Relaxed structures from a DFT study of a regular Al-O bond near the interface of Al2O3 on Ga-terminated GaAs(001)

They can include metastable forms and reference structures, such as a clean host or a free molecule. Learned potentials proposed many of the starting structures, and made any amorphous part.

A reaction's end (Al56As48Ga56H4O95), relaxed in HSE06:
259
Lattice="11.3358 0 0 0 11.3358 0 -0.0466 0.1965 31.2178" pbc="T T T"
O 1.746 4.089 0.233
Ga 8.669 8.695 0.15
Ga 2.571 8.82 0.227
Ga 8.165 2.743 0.255
Ga 5.802 5.495 0.325
Ga 0.133 11.251 0.317
Ga 5.263 0.467 0.485
Ga 2.861 2.903 0.978
As 9.816 4.287 1.383
As 1.258 7.146 1.469
As 7.07 7.261 1.485
As 4.102 10.048 1.706
As 9.896 10.047 1.74
As 1.337 1.33 1.92
As 6.965 1.455 1.872
As 4.373 4.436 1.96
Ga 8.462 5.733 2.919
Ga 11.218 2.96 2.997
Ga 2.692 5.837 3.037
Ga 5.611 8.595 3.003
Ga 11.296 8.522 3.055
Ga 8.448 0.034 3.196
Ga 5.703 2.956 3.337
Ga 2.787 11.339 3.302
As 9.846 1.549 4.509
As 1.331 4.339 4.453
As 9.852 7.111 4.451
As 4.165 7.216 4.465
As 7 9.945 4.534
As 4.207 1.496 4.62
As 7.141 4.423 4.574
As 1.324 9.911 4.587
Ga 11.26 0.085 5.918
Ga 2.738 2.935 5.944
Ga 11.272 5.735 5.914
Ga 5.593 5.79 5.899
Ga 8.445 8.521 5.916
Ga 5.628 0.06 5.993
Ga 8.477 2.936 5.984
Ga 2.787 8.563 5.984
As 4.194 4.352 7.329
As 9.854 9.98 7.324
As 1.341 1.485 7.359
As 7.044 1.506 7.375
As 9.889 4.332 7.388
As 1.354 7.14 7.365
As 7.01 7.154 7.367
As 4.194 9.988 7.393
Ga 2.764 0.07 8.791
Ga 8.465 0.064 8.763
Ga 5.593 2.922 8.771
Ga 11.275 2.894 8.8
Ga 2.791 5.748 8.777
Ga 8.429 5.723 8.782
Ga 5.614 8.577 8.804
Ga 11.278 8.584 8.774
As 4.188 1.491 10.189
As 9.86 1.463 10.217
As 1.379 4.317 10.169
As 7.015 4.313 10.22
As 4.185 7.171 10.22
As 9.845 7.157 10.175
As 1.359 9.985 10.229
As 7.053 10.001 10.184
Ga 5.634 0.075 11.59
Ga 8.407 2.847 11.637
Ga 2.758 2.899 11.599
Ga 11.297 5.744 11.557
Ga 5.612 5.764 11.634
Ga 8.439 8.567 11.61
Ga 11.289 0.074 11.661
Ga 2.775 8.573 11.683
As 9.899 4.292 12.937
As 4.169 4.316 12.99
As 9.883 9.933 13.042
As 4.257 10.02 13.039
As 6.99 1.439 13.101
As 1.369 1.519 13.072
As 1.331 7.106 13.057
As 6.997 7.219 13.061
Ga 8.505 5.735 14.277
Ga 2.892 0.152 14.436
Ga 5.532 2.933 14.453
Ga 11.227 2.925 14.475
Ga 2.778 5.684 14.455
Ga -0.017 8.572 14.511
Ga 8.417 11.263 14.459
Ga 5.542 8.581 14.585
As 7.042 4.417 15.65
As 9.769 1.427 15.799
As 9.862 7.033 15.848
As 1.59 9.969 15.782
As 4.004 7.177 15.904
As 4.131 1.62 16.006
As 1.347 4.298 15.977
As 7.072 9.924 16.063
Ga 0.194 0.198 16.944
Ga 8.236 2.932 17.116
Ga 5.644 5.835 17.061
Ga 5.798 0.333 17.248
Ga 8.222 8.042 17.339
H 10.757 3.375 17.402
Ga 0.208 6.011 17.376
Ga 2.411 2.712 17.609
Ga 2.663 8.59 17.667
O 9.948 3.54 17.896
O 0.936 7.718 17.912
O 6.964 1.671 17.96
O 6.675 7.196 17.961
H 5.068 4.804 18.105
O 1.279 1.248 18.166
O 11.161 10.427 18.413
H 7.845 3.766 18.55
O 4.29 8.376 18.685
O 4.759 11.168 18.713
Al 11.13 8.73 18.817
O 9.445 8.053 18.852
O 2.865 3.875 19.01
O 0.021 5.281 19.063
O 2.283 9.985 19.227
Al 1.098 11.312 19.53
Al 7.362 2.371 19.588
Al 5.845 7.644 19.561
Al 10.171 3.917 19.662
Al 3.955 9.719 19.822
Al 5.14 0.719 20.134
O 9.077 2.361 20.134
Al 4.363 3.963 20.129
O 6.277 3.756 20.22
Al 1.444 4.805 20.173
O 0.395 3.196 20.33
O 4.995 6.127 20.305
O 1.929 6.63 20.348
O 6.843 0.757 20.395
O 7.392 6.925 20.388
O 6.075 9.31 20.474
Al 8.918 7.721 20.568
O -0.028 8.624 20.601
O 4.298 2.17 20.698
O 10.853 11.335 20.726
O 9.047 4.89 20.782
Al 7.189 5.228 20.812
O 1.825 0.873 21.01
Al 3.513 6.727 21.072
O 8.741 9.389 21.13
O 3.808 8.474 21.213
Al 7.324 10.498 21.23
O 4.232 10.981 21.227
Al 9.688 1.202 21.254
O 3.109 4.65 21.286
Al 0.576 7.086 21.419
Al 10.403 9.861 21.582
Al 0.894 2.219 21.658
O 0.332 5.291 21.69
Al 3.344 1.164 21.858
O 9.899 7.127 22.028
O 8.56 0.303 22.191
Al 5.012 9.3 22.269
Al 9.985 5.266 22.364
O 10.72 1.91 22.538
O 6.787 5.25 22.545
O 2.167 2.736 22.81
O 3.552 6.553 22.936
O 6.473 10.351 22.859
Al 3 4.494 23.045
O 1.047 7.697 23.031
O 6.036 7.899 23.049
O 6.67 2.129 23.271
O 9.006 3.871 23.28
Al 5.406 6.209 23.334
O 10.759 9.724 23.309
O 3.983 0.853 23.48
Al 7.219 3.818 23.512
O 4.653 4.385 23.621
O 3.725 9.409 23.64
Al 7.668 0.371 23.744
Al 10.649 7.622 23.822
Al 2.648 7.923 23.798
Al 9.831 2.474 23.961
O 10.612 5.831 24.016
Al 7.141 8.881 24.095
O 1.478 0.697 24.263
Al 5.339 1.625 24.286
Al 0.377 10.675 24.475
Al 3.078 10.899 24.48
Al 1.537 2.576 24.605
O 2.039 4.438 24.555
O 8.26 10.208 24.551
O 8.775 7.827 24.676
O 8.769 1.412 24.823
O 11.155 3.093 24.918
O 1.757 9.711 25.036
O 5.313 6.297 25.086
O 6.432 0.508 25.212
O 6.825 4.223 25.164
Al 5.02 4.468 25.415
Al 10.866 4.807 25.381
O 4.681 2.66 25.52
O 2.316 7.19 25.472
Al 9.483 9.393 25.498
O 11.018 8.184 25.56
O 6.13 8.969 25.633
O 10.605 10.786 25.826
O 3.994 11.409 25.947
Al 2.244 5.465 26.011
Al 1.328 8.472 26.232
O 9.397 5.134 26.324
Al 5.867 7.345 26.348
Al 7.8 1.158 26.409
O 2.022 2.302 26.367
Al 5.656 10.536 26.376
Al 8.971 7.106 26.493
Al 3.703 1.744 26.604
O 3.756 4.88 26.636
Al 7.615 4.578 26.719
O 0.623 5.228 26.718
O 7.352 6.514 26.821
O 7.923 2.784 27.033
O 8.883 8.915 27.091
O 4.622 7.246 27.586
Al 10.537 11.087 27.554
O 6.686 11.501 27.608
O 9.076 0.689 27.792
Al 0.86 2.298 27.77
O 6.044 4.538 27.783
O 2.087 9.019 27.753
O 4.831 9.847 27.846
O 0.696 0.557 28.021
O 10.673 3.163 27.98
O 9.959 6.92 27.98
Al 10.405 5.176 28.078
O 4.348 1.687 28.219
Al 4.503 5.55 28.254
Al 9.013 2.656 28.418
Al 3.746 8.547 28.387
O 11.012 9.699 28.505
O 8.616 4.519 28.721
Al 9.663 8.547 28.756
Al 4.829 11.323 28.767
Al 1.425 10.354 28.914
O 1.861 2.838 29.11
O 3.02 5.389 29.091
Al 7.693 11.459 29.209
Al 6.942 4.858 29.276
O 3.022 11.296 29.28
Al 3.132 1.718 29.531
O 0.095 5.339 29.57
O 5.673 6.02 29.731
O 8.425 9.846 29.707
Al 1.713 4.578 29.779
O 8.293 1.851 29.869
O 3.511 8.487 30.061
O 6.009 11.456 30.077
H 10.77 0.962 30.403
O 9.782 7.721 30.456
O 1.179 10.147 30.697
O 6.915 4.228 30.911
O 3.931 1.962 31.054
Ga 10.857 6.254 31.127
